Relaxed point defects in Nd3GdAl4O12 (Pm)

Each is one defect in a periodic cell, named by the atoms that it adds and removes. Nearby atoms may have rearranged, and its site needn't be the most stable one. Unless it was free, the lattice is the bulk crystal's, which may come from another functional.

One O vacancy (Al16Gd4Nd12O47, net moment 28 μB), relaxed in r2SCAN:
79
Lattice="-10.5921 0 -0.0009 -5.2881 7.4956 -5.3216 0 -14.9912 0" pbc="T T T"
O -7.943 -3.748 -5.033
O -13.242 3.748 -5.027
O -7.934 3.748 -5.021
O -14.57 -9.116 -4.098
O -9.274 -9.128 -4.092
O -9.274 -5.869 -4.093
O -14.559 -5.823 -4.094
O -14.559 -1.673 -4.094
O -9.274 -1.626 -4.093
O -14.57 1.62 -4.098
O -9.274 1.632 -4.092
O -11.934 -9.133 -3.935
O -6.632 -9.137 -3.937
O -6.633 -5.852 -3.935
O -11.93 -5.834 -3.943
O -11.93 -1.661 -3.943
O -6.633 -1.644 -3.935
O -11.934 1.637 -3.935
O -6.632 1.642 -3.937
O -10.528 -3.748 -3.056
O -5.245 -3.748 -3.051
O -10.538 3.748 -3.063
O -5.231 3.748 -3.065
Nd -7.794 -11.243 -2.66
Al -10.529 -9.382 -2.696
Al -5.223 -9.378 -2.701
Nd -13.245 -7.487 -2.719
Nd -7.953 -7.495 -2.729
Al -10.521 -5.608 -2.69
Al -5.231 -5.604 -2.687
Nd -13.107 -3.748 -2.733
Nd -7.801 -3.748 -2.669
Al -10.521 -1.887 -2.69
Al -5.231 -1.891 -2.687
Nd -13.245 -0.009 -2.719
Nd -7.953 -0.001 -2.729
Al -10.529 1.887 -2.696
Al -5.223 1.883 -2.701
Nd -13.098 3.748 -2.666
O -10.515 -7.496 -2.375
O -5.216 -7.489 -2.381
O -10.515 0.001 -2.375
O -5.216 -0.007 -2.381
O -9.13 -12.861 -1.419
O -3.837 -12.881 -1.43
O -9.13 -9.626 -1.419
O -3.837 -9.606 -1.43
O -9.129 -5.378 -1.428
O -3.836 -5.374 -1.427
O -9.129 -2.118 -1.428
O -3.836 -2.122 -1.427
O -11.754 -12.845 -1.267
O -6.459 -12.84 -1.268
O -11.754 -9.642 -1.267
O -6.459 -9.647 -1.268
O -11.752 -5.348 -1.27
O -6.456 -5.345 -1.259
O -6.456 -2.151 -1.259
O -11.752 -2.148 -1.27
O -7.842 -7.5 -0.351
O -7.842 0.005 -0.351
O -2.544 -7.493 -0.349
O -2.544 -0.002 -0.349
Gd -10.412 -11.243 -0.062
Gd -5.137 -11.243 -0.059
Gd -10.426 -3.748 -0.073
Gd -5.109 -3.748 -0.068
Nd -0.011 -14.984 -0.003
Al -7.871 -13.113 -0.036
Al -2.581 -13.103 -0.028
Al -7.871 -9.374 -0.036
Al -2.581 -9.384 -0.028
Nd -5.298 -7.493 -0.008
Nd -0.011 -7.502 -0.003
Al -7.877 -5.61 -0.024
Al -2.576 -5.601 -0.032
Al -7.877 -1.885 -0.024
Al -2.576 -1.894 -0.032
Nd -5.298 -0.003 -0.008
